Relaxed structures from a DFT study of Co substituting for Ni at the (110) twin boundary in MnP-type NiSi

They can include metastable forms and reference structures, such as a clean host or a free molecule. Learned potentials proposed many of the starting structures, and made any amorphous part.

A periodic cell (CoNi47Si48), relaxed in r2SCAN:
96
Lattice="10.2221 0 0 0 10.034 0 0 0 11.1379" pbc="T T T"
Si 0.908 0.837 0.472
Si 6.021 0.837 0.463
Si 0.914 4.184 0.461
Si 6.026 4.181 0.464
Si 0.914 7.524 0.462
Si 6.025 7.527 0.464
Ni 2.514 2.507 1.055
Ni 7.626 2.499 1.055
Ni 2.517 5.854 1.052
Ni 7.624 5.855 1.052
Ni 2.514 9.202 1.055
Ni 7.625 9.21 1.055
Ni 5.069 2.513 1.731
Ni 10.18 2.521 1.727
Ni 5.069 5.854 1.733
Ni 10.182 5.854 1.73
Ni 5.069 9.195 1.731
Ni 10.179 9.187 1.727
Si 3.474 0.838 2.318
Si 8.607 0.838 2.341
Si 3.461 4.177 2.324
Si 8.576 4.181 2.319
Si 3.461 7.532 2.324
Si 8.576 7.528 2.319
Si 6.747 2.51 3.248
Si 1.646 5.854 3.248
Si 6.751 5.854 3.25
Si 6.747 9.198 3.248
Si 1.614 2.488 3.26
Si 1.614 9.221 3.26
Co 0.036 0.837 3.849
Ni 5.149 0.838 3.836
Ni 0.037 4.199 3.834
Ni 5.146 4.184 3.837
Ni 0.037 7.511 3.835
Ni 5.146 7.525 3.836
Ni 2.602 0.838 4.519
Ni 7.7 0.837 4.515
Ni 2.589 4.172 4.515
Ni 7.707 4.178 4.516
Ni 2.589 7.536 4.515
Ni 7.707 7.531 4.516
Si 4.195 2.51 5.108
Si 9.324 2.496 5.086
Si 4.189 5.854 5.104
Si 9.303 5.855 5.111
Si 4.194 9.2 5.107
Si 9.324 9.213 5.087
Si 0.888 0.837 6.002
Si 6.029 0.837 6.034
Si 0.909 4.181 6.033
Si 6.025 4.18 6.032
Si 0.91 7.527 6.033
Si 6.025 7.529 6.031
Ni 2.508 2.503 6.622
Ni 7.637 2.51 6.615
Ni 2.512 5.854 6.621
Ni 7.623 5.854 6.621
Ni 2.508 9.207 6.623
Ni 7.636 9.198 6.615
Ni 5.071 2.508 7.3
Ni 10.182 2.509 7.302
Ni 5.069 5.854 7.299
Ni 10.181 5.854 7.304
Ni 5.071 9.2 7.301
Ni 10.182 9.199 7.302
Si 3.467 0.838 7.891
Si 8.584 0.837 7.885
Si 3.467 4.179 7.887
Si 8.579 4.182 7.889
Si 3.467 7.53 7.886
Si 8.579 7.527 7.889
Si 1.638 2.51 8.819
Si 6.754 2.509 8.812
Si 1.643 5.854 8.817
Si 6.749 5.854 8.818
Si 1.639 9.199 8.819
Si 6.754 9.199 8.812
Ni 0.038 0.838 9.407
Ni 5.149 0.838 9.404
Ni 0.038 4.185 9.404
Ni 5.149 4.18 9.405
Ni 0.038 7.525 9.404
Ni 5.149 7.529 9.405
Ni 2.591 0.837 10.088
Ni 7.705 0.837 10.082
Ni 2.595 4.182 10.086
Ni 7.705 4.181 10.085
Ni 2.595 7.526 10.086
Ni 7.704 7.528 10.085
Si 4.194 2.509 10.674
Si 9.307 2.511 10.675
Si 4.198 5.854 10.673
Si 9.306 5.855 10.675
Si 4.194 9.2 10.674
Si 9.307 9.198 10.675

A periodic cell (CoNi71Si72), relaxed in r2SCAN with the first 24 atoms held:
144
Lattice="5.5689 6.1081 0 -5.5689 6.1081 0 0 0 25.0817" pbc="T T T"
Ni -0.311 5.533 0.007
Ni -0.311 11.641 0.007
Si -0.963 3.313 0.412
Si -0.963 9.421 0.412
Si -1.763 7.01 0.972
Si 3.806 7.011 0.972
Ni 0.387 1.621 1.335
Ni -2.457 4.832 1.305
Ni 3.112 4.832 1.305
Ni 0.387 7.729 1.335
Si -4.619 5.471 1.932
Si 0.95 5.47 1.932
Si -1.834 2.417 23.15
Si -1.834 8.524 23.15
Ni -2.398 4.675 23.747
Ni 3.171 4.675 23.747
Ni 0.327 1.778 23.777
Ni 0.327 7.886 23.777
Si 1.022 3.957 24.109
Si 1.022 10.065 24.109
Si -3.747 6.367 24.67
Si 1.822 6.367 24.67
Ni -3.096 8.587 25.075
Ni 2.473 8.587 25.075
Si 1.891 3.082 2.242
Si 1.891 9.19 2.241
Ni -0.345 3.76 2.736
Ni -0.345 9.868 2.736
Ni -3.111 6.899 2.865
Ni 2.458 6.9 2.866
Si -0.903 1.532 3.276
Si -0.903 7.641 3.276
Si -1.851 5.165 3.638
Si 3.716 5.165 3.639
Ni -2.44 2.94 4.201
Ni -5.224 5.92 4.167
Ni 0.346 5.92 4.167
Ni -2.44 9.048 4.202
Si 0.943 3.662 4.657
Si 0.943 9.769 4.654
Si -3.708 7.338 5.096
Si 1.861 7.337 5.096
Ni -0.338 1.96 5.539
Ni -0.338 8.068 5.54
Ni -3.12 5.079 5.584
Ni 2.449 5.08 5.587
Si -0.921 5.795 6.078
Si 4.647 5.797 6.079
Si -1.861 3.357 6.468
Si -1.861 9.465 6.47
Ni 0.339 4.074 6.96
Ni -2.442 7.193 7.01
Ni 3.126 7.192 7.012
Ni 0.339 10.182 6.956
Si 0.929 1.819 7.458
Si 0.926 7.927 7.46
Si -3.724 5.49 7.888
Si 1.846 5.489 7.892
Ni -0.342 6.217 8.345
Ni 5.229 6.216 8.346
Ni 2.445 3.234 8.386
Ni 2.443 9.342 8.38
Si -0.927 3.988 8.908
Si -0.925 10.091 8.904
Si -1.876 7.621 9.277
Si 3.695 7.623 9.275
Ni 0.336 2.26 9.69
Ni 0.327 8.355 9.696
Ni -2.438 5.393 9.806
Ni 3.136 5.394 9.805
Si -4.673 6.072 10.301
Si 0.9 6.07 10.301
Si 1.853 3.688 10.634
Si 1.839 9.789 10.612
Ni -0.326 4.319 11.23
Ni -3.167 7.517 11.207
Ni 2.41 7.525 11.216
Ni -0.321 10.428 11.217
Si -1.013 2.139 11.581
Si -1.041 8.266 11.608
Si -1.813 5.835 12.125
Si 3.749 5.811 12.141
Ni 0.316 0.57 12.549
Ni -2.468 3.618 12.533
Co 3.085 3.631 12.535
Ni 0.317 6.676 12.544
Si 0.988 2.798 12.957
Si 0.973 8.887 12.953
Si -3.803 5.195 13.508
Si 1.764 5.185 13.498
Ni -3.099 7.365 13.836
Ni -0.39 4.48 13.874
Ni 2.46 7.372 13.854
Ni -0.379 10.586 13.864
Si -0.938 6.737 14.472
Si 4.626 6.741 14.469
Si -1.9 9.133 14.743
Si -1.891 3.021 14.78
Ni 0.345 2.343 15.27
Ni 0.345 8.453 15.275
Ni -2.454 5.315 15.4
Ni 3.111 5.316 15.395
Si 0.9 4.574 15.81
Si 0.904 10.681 15.81
Si -3.715 7.048 16.171
Si 1.852 7.046 16.176
Ni 2.443 3.166 16.724
Ni -0.345 6.294 16.708
Ni 5.226 6.293 16.702
Ni 2.44 9.273 16.738
Si -0.941 2.441 17.193
Si -0.945 8.553 17.187
Si -1.859 4.874 17.63
Si 3.709 4.873 17.624
Ni 0.341 4.143 18.072
Ni -2.447 7.132 18.119
Ni 3.122 7.13 18.122
Ni 0.34 10.25 18.073
Si -4.644 6.415 18.612
Si 0.925 6.414 18.615
Si 1.863 2.746 18.999
Si 1.862 8.852 19.004
Ni -0.336 2.028 19.496
Ni -3.125 5.016 19.545
Ni 2.445 5.016 19.544
Ni -0.336 8.136 19.494
Si -0.925 4.286 19.988
Si -0.926 10.394 19.986
Si -1.843 6.718 20.425
Si 3.726 6.718 20.426
Ni -2.44 2.868 20.915
Ni -5.225 5.996 20.88
Ni 0.344 5.996 20.882
Ni -2.44 8.975 20.913
Si 0.933 2.113 21.442
Si 0.932 8.221 21.443
Si -3.69 4.588 21.807
Si 1.88 4.587 21.807
Ni -0.328 3.845 22.217
Ni -0.329 9.953 22.216
Ni -3.131 6.815 22.345
Ni 2.438 6.816 22.346
Si -0.895 6.136 22.842
Si 4.675 6.136 22.841

A periodic cell (CoNi71Si72), relaxed in r2SCAN with the first 24 atoms held:
144
Lattice="5.5689 6.1081 0 -5.5689 6.1081 0 0 0 25.0817" pbc="T T T"
Ni -0.311 5.533 0.007
Ni -0.311 11.641 0.007
Si -0.963 3.313 0.412
Si -0.963 9.421 0.412
Si -1.763 7.01 0.972
Si 3.806 7.011 0.972
Ni 0.387 1.621 1.335
Ni -2.457 4.832 1.305
Ni 3.112 4.832 1.305
Ni 0.387 7.729 1.335
Si -4.619 5.471 1.932
Si 0.95 5.47 1.932
Si -1.834 2.417 23.15
Si -1.834 8.524 23.15
Ni -2.398 4.675 23.747
Ni 3.171 4.675 23.747
Ni 0.327 1.778 23.777
Ni 0.327 7.886 23.777
Si 1.022 3.957 24.109
Si 1.022 10.065 24.109
Si -3.747 6.367 24.67
Si 1.822 6.367 24.67
Ni -3.096 8.587 25.075
Ni 2.473 8.587 25.075
Si 1.891 3.082 2.241
Si 1.891 9.19 2.242
Ni -0.345 3.76 2.738
Ni -0.345 9.87 2.736
Ni -3.111 6.9 2.864
Ni 2.457 6.899 2.863
Si -0.904 1.533 3.276
Si -0.903 7.642 3.274
Si -1.853 5.165 3.639
Si 3.717 5.166 3.64
Ni -2.441 2.94 4.203
Ni -5.223 5.921 4.165
Ni 0.344 5.92 4.165
Ni -2.439 9.048 4.2
Si 0.944 3.666 4.659
Si 0.94 9.773 4.658
Si -3.711 7.34 5.094
Si 1.857 7.339 5.089
Ni -0.337 1.965 5.536
Ni -0.34 8.069 5.536
Ni -3.121 5.082 5.585
Ni 2.45 5.084 5.588
Si -0.923 5.8 6.078
Si 4.651 5.795 6.078
Si -1.853 3.367 6.469
Si -1.86 9.469 6.465
Ni 0.344 4.087 6.963
Ni -2.442 7.201 7.006
Ni 3.132 7.206 6.992
Ni 0.335 10.176 6.967
Si 0.932 7.924 7.448
Si 0.927 1.827 7.455
Si -3.728 5.495 7.886
Si 1.864 5.503 7.907
Ni -0.342 6.22 8.342
Ni 5.231 6.225 8.335
Ni 2.442 3.238 8.376
Ni 2.448 9.342 8.378
Si -0.927 3.992 8.909
Si -0.949 10.121 8.917
Si -1.883 7.62 9.264
Si 3.68 7.597 9.271
Ni 0.329 2.267 9.69
Ni 0.321 8.37 9.668
Ni -2.439 5.397 9.803
Co 3.117 5.393 9.804
Si -4.682 6.075 10.297
Si 0.922 6.062 10.287
Si 1.851 3.704 10.608
Si 1.834 9.796 10.604
Ni -0.324 4.328 11.238
Ni -3.173 7.537 11.204
Ni 2.39 7.544 11.209
Ni -0.32 10.423 11.241
Si -1.026 2.153 11.571
Si -1.025 8.249 11.562
Si -1.826 5.843 12.123
Si 3.739 5.834 12.079
Ni 0.304 0.572 12.543
Ni -2.476 3.625 12.531
Ni 3.103 3.622 12.54
Ni 0.308 6.672 12.536
Si 0.969 2.795 12.94
Si 0.957 8.897 12.944
Si -3.81 5.202 13.509
Si 1.77 5.205 13.508
Ni -3.112 7.378 13.843
Ni 2.452 7.386 13.849
Ni -0.383 4.484 13.872
Ni -0.384 10.592 13.877
Si -0.947 6.744 14.465
Si 4.613 6.741 14.46
Si -1.889 3.024 14.778
Si -1.889 9.13 14.781
Ni 0.346 2.342 15.267
Ni 0.346 8.453 15.274
Ni -2.455 5.315 15.399
Ni 3.113 5.314 15.404
Si 0.906 4.57 15.81
Si 0.906 10.68 15.812
Si -3.717 7.046 16.174
Si 1.852 7.047 16.175
Ni 2.441 3.163 16.738
Ni -0.344 6.293 16.702
Ni 5.224 6.293 16.701
Ni 2.442 9.273 16.738
Si -0.94 2.441 17.189
Si -0.941 8.549 17.193
Si -1.857 4.874 17.629
Si 3.712 4.873 17.631
Ni 0.342 4.142 18.073
Ni -2.448 7.131 18.122
Ni 3.122 7.131 18.12
Ni 0.342 10.25 18.074
Si -4.646 6.414 18.612
Si 0.923 6.414 18.613
Si 1.861 2.744 19.005
Si 1.862 8.852 19.005
Ni -0.336 2.026 19.495
Ni -3.125 5.016 19.544
Ni 2.444 5.016 19.545
Ni -0.336 8.135 19.497
Si -0.925 4.286 19.988
Si -0.926 10.394 19.988
Si -1.843 6.717 20.427
Si 3.726 6.718 20.426
Ni -2.439 2.867 20.915
Ni -5.225 5.995 20.881
Ni 0.344 5.995 20.881
Ni -2.439 8.975 20.915
Si 0.932 2.113 21.443
Si 0.933 8.221 21.444
Si -3.689 4.587 21.806
Si 1.88 4.587 21.807
Ni -0.328 3.846 22.217
Ni -0.328 9.953 22.217
Ni -3.131 6.815 22.346
Ni 2.438 6.815 22.346
Si -0.895 6.136 22.841
Si 4.675 6.136 22.842

A periodic cell (CoNi71Si72), relaxed in r2SCAN with the first 24 atoms held:
144
Lattice="5.5689 6.1081 0 -5.5689 6.1081 0 0 0 25.0817" pbc="T T T"
Ni -0.311 5.533 0.007
Ni -0.311 11.641 0.007
Si -0.963 3.313 0.412
Si -0.963 9.421 0.412
Si -1.763 7.01 0.972
Si 3.806 7.011 0.972
Ni 0.387 1.621 1.335
Ni -2.457 4.832 1.305
Ni 3.112 4.832 1.305
Ni 0.387 7.729 1.335
Si -4.619 5.471 1.932
Si 0.95 5.47 1.932
Si -1.834 2.417 23.15
Si -1.834 8.524 23.15
Ni -2.398 4.675 23.747
Ni 3.171 4.675 23.747
Ni 0.327 1.778 23.777
Ni 0.327 7.886 23.777
Si 1.022 3.957 24.109
Si 1.022 10.065 24.109
Si -3.747 6.367 24.67
Si 1.822 6.367 24.67
Ni -3.096 8.587 25.075
Ni 2.473 8.587 25.075
Si 1.89 3.083 2.24
Si 1.89 9.191 2.24
Ni -0.346 3.761 2.736
Ni -0.347 9.87 2.735
Ni -3.112 6.9 2.865
Ni 2.456 6.901 2.864
Si -0.905 1.534 3.273
Si -0.903 7.642 3.274
Si -1.853 5.166 3.638
Si 3.715 5.167 3.64
Ni -2.442 2.941 4.2
Ni -5.226 5.923 4.165
Ni 0.343 5.92 4.168
Ni -2.441 9.049 4.198
Si 0.942 3.664 4.655
Si 0.941 9.772 4.653
Si -3.711 7.34 5.094
Si 1.858 7.339 5.093
Ni -0.342 1.962 5.534
Ni -0.34 8.07 5.536
Ni -3.123 5.082 5.582
Ni 2.448 5.081 5.59
Si -0.925 5.802 6.081
Si 4.647 5.801 6.08
Si -1.862 3.362 6.467
Si -1.858 9.468 6.462
Ni 0.334 4.08 6.956
Ni -2.446 7.199 7.011
Ni 3.124 7.197 7.007
Ni 0.337 10.185 6.956
Si 0.923 1.819 7.45
Si 0.925 7.931 7.454
Si -3.726 5.494 7.881
Si 1.835 5.503 7.891
Ni 2.436 3.25 8.361
Ni -0.351 6.231 8.351
Ni 5.229 6.215 8.351
Ni 2.439 9.348 8.379
Si -0.931 3.997 8.902
Si -0.934 10.098 8.902
Si -1.911 7.633 9.289
Si 3.689 7.624 9.268
Ni 0.323 2.263 9.671
Ni 0.321 8.367 9.683
Ni -2.44 5.396 9.8
Ni 3.126 5.393 9.811
Si -4.649 6.096 10.315
Si 0.896 6.068 10.302
Si 1.853 3.656 10.611
Si 1.836 9.794 10.607
Ni -0.322 4.325 11.233
Co -3.163 7.541 11.224
Ni 2.399 7.535 11.207
Ni -0.32 10.428 11.224
Si -1.02 2.146 11.572
Si -1.04 8.244 11.568
Si 3.751 5.843 12.126
Si -1.834 5.86 12.104
Ni -2.472 3.627 12.529
Ni 3.115 3.635 12.539
Ni 0.312 6.675 12.543
Ni 0.309 0.562 12.556
Si 0.994 2.769 12.921
Si 0.96 8.891 12.943
Si -3.802 5.197 13.507
Si 1.764 5.195 13.506
Ni 2.456 7.375 13.847
Ni -0.376 4.47 13.86
Ni -3.104 7.372 13.867
Ni -0.377 10.587 13.873
Si -0.939 6.733 14.468
Si 4.618 6.74 14.473
Si -1.886 3.019 14.774
Si -1.882 9.13 14.784
Ni 0.349 2.34 15.265
Ni 0.351 8.449 15.272
Ni -2.452 5.31 15.399
Ni 3.115 5.31 15.403
Si 0.903 4.567 15.806
Si 0.907 10.677 15.814
Si -3.715 7.045 16.175
Si 1.854 7.043 16.177
Ni 2.443 3.164 16.738
Ni -0.341 6.29 16.704
Ni 5.227 6.29 16.706
Ni 2.446 9.272 16.736
Si -0.936 2.439 17.188
Si -0.937 8.547 17.192
Si -1.854 4.872 17.629
Si 3.713 4.872 17.631
Ni 0.344 4.141 18.073
Ni -2.445 7.13 18.12
Ni 3.124 7.131 18.122
Ni 0.343 10.249 18.075
Si -4.642 6.413 18.614
Si 0.926 6.413 18.614
Si 1.864 2.743 19.004
Si 1.865 8.851 19.004
Ni -0.334 2.026 19.495
Ni -3.122 5.014 19.545
Ni 2.446 5.015 19.545
Ni -0.335 8.135 19.496
Si -0.923 4.285 19.988
Si -0.924 10.393 19.989
Si -1.842 6.717 20.427
Si 3.728 6.717 20.427
Ni -2.438 2.866 20.914
Ni -5.224 5.995 20.882
Ni 0.345 5.995 20.881
Ni -2.438 8.974 20.915
Si 0.933 2.113 21.443
Si 0.934 8.221 21.444
Si -3.688 4.587 21.807
Si 1.881 4.587 21.807
Ni -0.327 3.845 22.217
Ni -0.327 9.953 22.218
Ni -3.13 6.814 22.346
Ni 2.439 6.815 22.346
Si -0.894 6.136 22.841
Si 4.675 6.136 22.842

A periodic cell (CoNi71Si72), relaxed in r2SCAN with the first 24 atoms held:
144
Lattice="5.5689 6.1081 0 -5.5689 6.1081 0 0 0 25.0817" pbc="T T T"
Ni -0.311 5.533 0.007
Ni -0.311 11.641 0.007
Si -0.963 3.313 0.412
Si -0.963 9.421 0.412
Si -1.763 7.01 0.972
Si 3.806 7.011 0.972
Ni 0.387 1.621 1.335
Ni -2.457 4.832 1.305
Ni 3.112 4.832 1.305
Ni 0.387 7.729 1.335
Si -4.619 5.471 1.932
Si 0.95 5.47 1.932
Si -1.834 2.417 23.15
Si -1.834 8.524 23.15
Ni -2.398 4.675 23.747
Ni 3.171 4.675 23.747
Ni 0.327 1.778 23.777
Ni 0.327 7.886 23.777
Si 1.022 3.957 24.109
Si 1.022 10.065 24.109
Si -3.747 6.367 24.67
Si 1.822 6.367 24.67
Ni -3.096 8.587 25.075
Ni 2.473 8.587 25.075
Si 1.889 3.083 2.24
Si 1.891 9.191 2.24
Ni -0.347 3.761 2.733
Ni -0.346 9.87 2.734
Ni -3.113 6.902 2.866
Ni 2.457 6.9 2.865
Si -0.904 1.536 3.277
Si -0.905 7.642 3.274
Si -1.852 5.167 3.635
Si 3.718 5.168 3.637
Ni -2.441 2.943 4.2
Ni -5.224 5.924 4.166
Ni 0.344 5.922 4.166
Ni -2.442 9.049 4.198
Si 0.942 3.664 4.651
Si 0.942 9.775 4.653
Si -3.716 7.346 5.101
Si 1.858 7.343 5.093
Ni -0.339 1.965 5.544
Ni -0.342 8.075 5.532
Ni -3.122 5.087 5.58
Ni 2.448 5.086 5.579
Si -0.927 5.806 6.074
Si 4.643 5.803 6.076
Si -1.861 3.368 6.467
Si -1.86 9.473 6.462
Ni 0.34 4.09 6.94
Ni -2.448 7.198 7.005
Ni 3.123 7.202 7.009
Ni 0.337 10.192 6.955
Si 0.924 7.933 7.449
Si 0.911 1.837 7.486
Si -3.722 5.495 7.879
Si 1.843 5.5 7.886
Ni -0.344 6.22 8.34
Ni 5.226 6.219 8.34
Ni 2.447 3.248 8.366
Ni 2.439 9.35 8.373
Si -0.912 3.976 8.902
Si -0.936 10.108 8.901
Si -1.884 7.63 9.264
Si 3.717 7.648 9.267
Co 0.317 2.267 9.694
Ni 0.329 8.376 9.674
Ni -2.432 5.398 9.791
Ni 3.128 5.411 9.807
Si -4.677 6.108 10.291
Si 0.896 6.087 10.296
Si 1.831 3.677 10.585
Si 1.839 9.808 10.602
Ni -0.318 4.327 11.235
Ni -3.161 7.534 11.215
Ni 2.402 7.545 11.201
Ni -0.318 10.445 11.227
Si -1.005 2.14 11.549
Si -1.016 8.26 11.563
Si -1.817 5.838 12.117
Si 3.749 5.852 12.126
Ni -2.468 3.616 12.525
Ni 3.097 3.629 12.519
Ni 0.315 6.676 12.539
Ni 0.315 0.566 12.555
Si 0.971 2.782 12.95
Si 0.968 8.893 12.948
Si -3.799 5.193 13.506
Si 1.766 5.196 13.504
Ni -3.106 7.372 13.848
Ni 2.458 7.373 13.847
Ni -0.382 4.476 13.867
Ni -0.381 10.586 13.872
Si -0.943 6.736 14.467
Si 4.621 6.737 14.472
Si -1.887 3.017 14.775
Si -1.888 9.127 14.773
Ni 0.349 2.337 15.274
Ni 0.349 8.448 15.273
Ni -2.451 5.308 15.4
Ni 3.115 5.308 15.401
Si 0.906 4.567 15.807
Si 0.908 10.676 15.811
Si -3.713 7.04 16.176
Si 1.854 7.041 16.176
Ni 2.443 3.159 16.735
Ni -0.342 6.289 16.704
Ni 5.227 6.287 16.705
Ni 2.444 9.268 16.737
Si -0.94 2.437 17.192
Si -0.939 8.546 17.191
Si -1.856 4.87 17.63
Si 3.712 4.868 17.63
Ni 0.343 4.138 18.071
Ni -2.446 7.128 18.122
Ni 3.123 7.127 18.122
Ni 0.343 10.247 18.073
Si -4.643 6.411 18.615
Si 0.925 6.411 18.614
Si 1.864 2.742 19.004
Si 1.864 8.85 19.004
Ni -0.335 2.024 19.496
Ni -3.123 5.014 19.546
Ni 2.446 5.013 19.545
Ni -0.335 8.133 19.496
Si -0.923 4.283 19.987
Si -0.923 10.391 19.988
Si -1.841 6.715 20.427
Si 3.727 6.715 20.427
Ni -2.438 2.865 20.915
Ni -5.224 5.993 20.882
Ni 0.345 5.994 20.881
Ni -2.438 8.973 20.915
Si 0.933 2.111 21.443
Si 0.933 8.22 21.443
Si -3.688 4.586 21.807
Si 1.881 4.586 21.807
Ni -0.327 3.844 22.217
Ni -0.327 9.952 22.217
Ni -3.13 6.814 22.346
Ni 2.439 6.814 22.347
Si -0.894 6.136 22.842
Si 4.675 6.136 22.842

A periodic cell (CoNi71Si72), relaxed in r2SCAN with the first 24 atoms held:
144
Lattice="5.5689 6.1081 0 -5.5689 6.1081 0 0 0 25.0817" pbc="T T T"
Ni -0.311 5.533 0.007
Ni -0.311 11.641 0.007
Si -0.963 3.313 0.412
Si -0.963 9.421 0.412
Si -1.763 7.01 0.972
Si 3.806 7.011 0.972
Ni 0.387 1.621 1.335
Ni -2.457 4.832 1.305
Ni 3.112 4.832 1.305
Ni 0.387 7.729 1.335
Si -4.619 5.471 1.932
Si 0.95 5.47 1.932
Si -1.834 2.417 23.15
Si -1.834 8.524 23.15
Ni -2.398 4.675 23.747
Ni 3.171 4.675 23.747
Ni 0.327 1.778 23.777
Ni 0.327 7.886 23.777
Si 1.022 3.957 24.109
Si 1.022 10.065 24.109
Si -3.747 6.367 24.67
Si 1.822 6.367 24.67
Ni -3.096 8.587 25.075
Ni 2.473 8.587 25.075
Si 1.892 3.081 2.241
Si 1.892 9.189 2.243
Ni -0.344 3.758 2.736
Ni -0.343 9.866 2.737
Ni -3.11 6.898 2.864
Ni 2.458 6.897 2.865
Si -0.902 1.531 3.277
Si -0.902 7.638 3.276
Si -1.854 5.161 3.639
Si 3.717 5.162 3.638
Ni -2.441 2.935 4.203
Ni -5.223 5.916 4.165
Ni 0.345 5.915 4.167
Ni -2.439 9.044 4.202
Si 0.942 3.655 4.656
Si 0.94 9.767 4.662
Si -3.708 7.331 5.093
Si 1.86 7.331 5.095
Ni -0.338 1.952 5.541
Ni -0.339 8.062 5.54
Ni -3.119 5.073 5.589
Ni 2.451 5.071 5.585
Si -0.919 5.789 6.08
Si 4.65 5.783 6.076
Si -1.86 3.351 6.471
Si -1.856 9.46 6.477
Ni 0.341 4.065 6.958
Ni -2.441 7.185 7.006
Ni 3.127 7.185 7.006
Ni 0.337 10.17 6.973
Si 0.93 1.81 7.457
Si 0.93 7.916 7.457
Si -3.723 5.484 7.893
Si 1.849 5.479 7.884
Ni -0.339 6.204 8.348
Ni 5.226 6.208 8.333
Ni 2.448 3.222 8.383
Ni 2.447 9.334 8.385
Si -0.92 3.975 8.911
Si -0.905 10.091 8.955
Si -1.887 7.599 9.263
Si 3.691 7.61 9.27
Ni 0.329 2.232 9.69
Ni 0.335 8.334 9.685
Ni -2.438 5.372 9.81
Ni 3.131 5.382 9.797
Si -4.696 6.029 10.306
Si 0.897 6.055 10.308
Si 1.84 3.671 10.614
Si 1.828 9.784 10.62
Ni -0.321 4.306 11.242
Ni -3.18 7.506 11.197
Ni 2.408 7.512 11.212
Co -0.294 10.376 11.257
Si -1.029 2.132 11.579
Si -1.043 8.245 11.557
Si -1.814 5.837 12.124
Si 3.779 5.792 12.085
Ni 0.312 0.568 12.544
Ni -2.464 3.623 12.538
Ni 3.086 3.608 12.548
Ni 0.31 6.688 12.544
Si 0.936 8.94 12.902
Si 0.953 2.794 12.96
Si -3.805 5.206 13.507
Si 1.78 5.228 13.5
Ni -3.113 7.388 13.847
Ni -0.376 4.499 13.879
Ni 2.441 7.423 13.85
Ni -0.395 10.62 13.888
Si -0.947 6.756 14.465
Si 4.609 6.771 14.461
Si -1.886 3.044 14.782
Si -1.892 9.145 14.785
Ni 0.345 2.363 15.283
Ni 0.34 8.471 15.263
Ni -2.455 5.334 15.403
Ni 3.112 5.337 15.401
Si 0.911 4.592 15.813
Si 0.904 10.696 15.811
Si -3.719 7.063 16.178
Si 1.847 7.066 16.171
Ni 2.44 3.18 16.743
Ni -0.345 6.309 16.704
Ni 5.223 6.31 16.702
Ni 2.438 9.288 16.736
Si -0.944 2.456 17.196
Si -0.941 8.563 17.19
Si -1.857 4.887 17.63
Si 3.713 4.887 17.63
Ni 0.341 4.153 18.075
Ni -2.447 7.142 18.123
Ni 3.12 7.143 18.121
Ni 0.341 10.263 18.074
Si -4.645 6.424 18.613
Si 0.924 6.424 18.612
Si 1.86 2.753 19.006
Si 1.86 8.862 19.005
Ni -0.337 2.034 19.497
Ni -3.126 5.024 19.546
Ni 2.443 5.025 19.544
Ni -0.338 8.143 19.496
Si -0.927 4.292 19.988
Si -0.927 10.401 19.988
Si -1.842 6.723 20.427
Si 3.726 6.723 20.427
Ni -2.44 2.872 20.915
Ni -5.225 6 20.882
Ni 0.344 6 20.881
Ni -2.439 8.98 20.915
Si 0.933 2.117 21.444
Si 0.932 8.225 21.443
Si -3.691 4.591 21.807
Si 1.878 4.591 21.807
Ni -0.329 3.848 22.217
Ni -0.329 9.956 22.217
Ni -3.131 6.817 22.346
Ni 2.437 6.818 22.346
Si -0.895 6.138 22.841
Si 4.673 6.138 22.842
